Relaxed structures: In5As3S3

In In5As3S3, one S atom in 9 (2-fold site) was replaced by N, Cl or Sb. All runs used one cell of 33 atoms, in which the atoms and the lattice relaxed.

N substituting for S (2-fold site) in In5As3S3 (Pm), 1 in 9, spin-polarized, relaxed in r2SCAN:
33
Lattice="-4.1878 0 -6.0027 8.3733 0 -6.001 0 -12.4561 0" pbc="T T T"
In 4.181 -8.149 -11.85
In 4.181 -4.307 -11.85
S 2.113 -8.193 -10.358
S 2.113 -4.263 -10.358
As 2.097 0 -10.427
In 2.105 -10.268 -8.96
In 6.265 -10.257 -8.969
In 2.105 -2.188 -8.96
In 6.265 -2.199 -8.969
As -0.005 -10.254 -7.423
As 4.189 -10.196 -7.387
As 4.189 -2.261 -7.387
As -0.005 -2.202 -7.423
S 0.161 -6.228 -7.288
N 4.202 -6.228 -6.854
In -0.012 0 -5.997
In 4.2 0 -6.011
In 8.368 0 -6.004
In 0.001 -8.148 -5.845
In 4.189 -8.039 -5.823
In 4.189 -4.417 -5.823
In 0.001 -4.308 -5.845
As 2.098 0 -4.453
S -2.098 -8.174 -4.384
S 2.075 -8.19 -4.36
S -2.098 -4.282 -4.384
S 2.075 -4.267 -4.36
As -2.106 0 -4.428
In 2.095 -10.276 -2.983
In 2.095 -2.18 -2.983
As 0 -10.253 -1.429
As 0 -2.204 -1.429
S -0.169 -6.228 -1.287

N substituting for S (2-fold site) in In5As3S3 (Pm), 1 in 9, spin-polarized, relaxed in PBEsol:
33
Lattice="-4.1621 0 -5.9753 8.3195 0 -5.972 0 -12.3919 0" pbc="T T T"
In 4.146 -8.103 -11.787
In 4.146 -4.289 -11.787
As 2.081 0 -10.38
S 2.095 -8.116 -10.287
S 2.095 -4.276 -10.287
In 2.092 -10.207 -8.925
In 6.22 -10.19 -8.938
In 2.092 -2.185 -8.925
In 6.22 -2.202 -8.938
As -0.006 -10.197 -7.387
As -0.006 -2.195 -7.387
As 4.162 -10.134 -7.347
S 0.203 -6.196 -7.267
As 4.162 -2.258 -7.347
N 4.188 -6.196 -6.861
In -0.014 0 -5.974
In 4.175 0 -5.994
In 0.006 -8.102 -5.812
In 4.163 -7.981 -5.794
In 4.163 -4.411 -5.794
In 0.006 -4.29 -5.812
S -2.085 -8.092 -4.352
S -2.085 -4.3 -4.352
As -2.097 0 -4.408
As 2.086 0 -4.434
S 2.063 -8.111 -4.317
S 2.063 -4.281 -4.317
In 2.083 -10.213 -2.977
In 2.083 -2.179 -2.977
As -0.002 -10.193 -1.425
As -0.002 -2.199 -1.425
S -0.213 -6.196 -1.293
In -0.008 0 -0.013

Cl substituting for S (2-fold site) in In5As3S3 (Pm), 1 in 9, relaxed in r2SCAN:
33
Lattice="-4.233 0 -6.0275 8.4648 0 -6.0268 0 -12.5542 0" pbc="T T T"
In 4.245 -8.214 -11.902
In 4.245 -4.34 -11.902
As 2.108 0 -10.484
S 2.137 -8.267 -10.397
S 2.137 -4.288 -10.397
In 2.099 -10.367 -9.001
In 2.099 -2.187 -9.001
As 4.242 -10.342 -7.495
As 4.242 -2.212 -7.495
As -0.005 -10.333 -7.449
As -0.005 -2.222 -7.449
S 0.113 -6.277 -7.3
Cl 4.228 -6.277 -7.082
In 0.003 0 -6.025
In 4.239 0 -6.035
In 8.454 0 -6.019
In -0.011 -8.208 -5.865
In -0.011 -4.346 -5.865
In 4.226 -8.414 -5.713
In 4.226 -4.14 -5.713
As -2.118 0 -4.473
As 2.123 0 -4.468
S -2.119 -8.263 -4.404
S 2.091 -8.277 -4.361
S -2.119 -4.291 -4.404
S 2.091 -4.277 -4.361
In -2.093 -10.356 -3.008
In 2.107 -10.381 -2.962
In -2.093 -2.199 -3.008
In 2.107 -2.173 -2.962
As -0.008 -10.339 -1.424
As -0.008 -2.215 -1.424
S -0.076 -6.277 -1.279

Cl substituting for S (2-fold site) in In5As3S3 (Pm), 1 in 9, relaxed in PBEsol:
33
Lattice="-4.2154 0 -5.9959 8.4201 0 -5.9884 0 -12.48 0" pbc="T T T"
In 4.219 -8.159 -11.826
In 4.219 -4.321 -11.826
As 2.092 0 -10.427
S 2.12 -8.187 -10.322
S 2.12 -4.293 -10.322
In 2.081 -10.296 -8.958
In 2.081 -2.184 -8.958
As 4.216 -10.276 -7.455
As 4.216 -2.204 -7.455
As -0.012 -10.265 -7.409
As -0.012 -2.215 -7.409
S 0.118 -6.24 -7.279
Cl 4.205 -6.24 -7.043
In -0.001 0 -5.999
In 4.216 0 -6.007
In 8.41 0 -5.989
In -0.012 -8.153 -5.826
In -0.012 -4.327 -5.826
In 4.2 -8.363 -5.668
In 4.2 -4.117 -5.668
As -2.112 0 -4.452
S -2.11 -8.181 -4.365
S -2.11 -4.299 -4.365
As 2.109 0 -4.447
S 2.075 -8.194 -4.315
S 2.075 -4.286 -4.315
In -2.082 -10.282 -3.002
In 2.095 -10.311 -2.954
In -2.082 -2.198 -3.002
In 2.095 -2.169 -2.954
As -0.009 -10.271 -1.418
As -0.009 -2.209 -1.418
S -0.069 -6.24 -1.291

Sb substituting for S (2-fold site) in In5As3S3 (Pm), 1 in 9, relaxed in r2SCAN:
33
Lattice="-4.1749 0 -6.0295 8.3568 0 -6.0342 0 -12.7971 0" pbc="T T T"
In 4.166 0 -12.044
In 4.17 -8.396 -11.917
In 4.17 -4.401 -11.917
S 2.044 -8.522 -10.474
S 2.044 -4.275 -10.474
As 2.07 0 -10.489
In 2.091 -10.605 -9.03
In 6.269 -10.579 -9.035
In 2.091 -2.192 -9.03
In 6.269 -2.218 -9.035
Sb 3.388 -6.399 -7.684
As 4.183 -10.576 -7.461
As 4.183 -2.221 -7.461
As 0.042 -10.56 -7.402
As 0.042 -2.237 -7.402
S 0.834 -6.399 -7.121
In 4.177 0 -6.066
In 0.034 0 -5.997
In 4.095 -8.441 -5.875
In 4.095 -4.356 -5.875
In 0.104 -8.453 -5.792
In 0.104 -4.344 -5.792
As -2.078 0 -4.453
S -2.082 -8.451 -4.409
S -2.082 -4.346 -4.409
As 2.123 0 -4.421
S 2.121 -8.546 -4.247
S 2.121 -4.251 -4.247
In 2.107 -10.652 -2.905
In 2.107 -2.145 -2.905
As -0.016 -10.557 -1.393
As -0.016 -2.24 -1.393
S -0.14 -6.399 -1.222

Sb substituting for S (2-fold site) in In5As3S3 (Pm), 1 in 9, relaxed in PBEsol:
33
Lattice="-4.1649 0 -5.9841 8.3275 0 -5.9824 0 -12.6847 0" pbc="T T T"
In 4.15 0 -11.954
In 4.151 -8.307 -11.814
In 4.151 -4.378 -11.814
S 2.031 -8.386 -10.371
S 2.031 -4.299 -10.371
As 2.06 0 -10.408
In 2.091 -10.487 -8.97
In 2.091 -2.198 -8.97
Sb 3.275 -6.342 -7.672
As 4.174 -10.461 -7.404
As 4.174 -2.224 -7.404
As 0.048 -10.46 -7.347
As 0.048 -2.225 -7.347
S 0.779 -6.342 -7.089
In 4.175 0 -6.037
In 0.046 0 -5.949
In 4.072 -8.331 -5.825
In 4.072 -4.354 -5.825
In 0.107 -8.385 -5.711
In 0.107 -4.299 -5.711
S -2.081 -8.323 -4.352
S -2.081 -4.362 -4.352
As -2.068 0 -4.427
As 2.133 0 -4.39
S 2.12 -8.419 -4.182
S 2.12 -4.266 -4.182
In -2.077 -10.468 -2.991
In -2.077 -2.217 -2.991
In 2.105 -10.545 -2.884
In 2.105 -2.14 -2.884
As -0.015 -10.454 -1.386
As -0.015 -2.23 -1.386
S -0.142 -6.342 -1.252
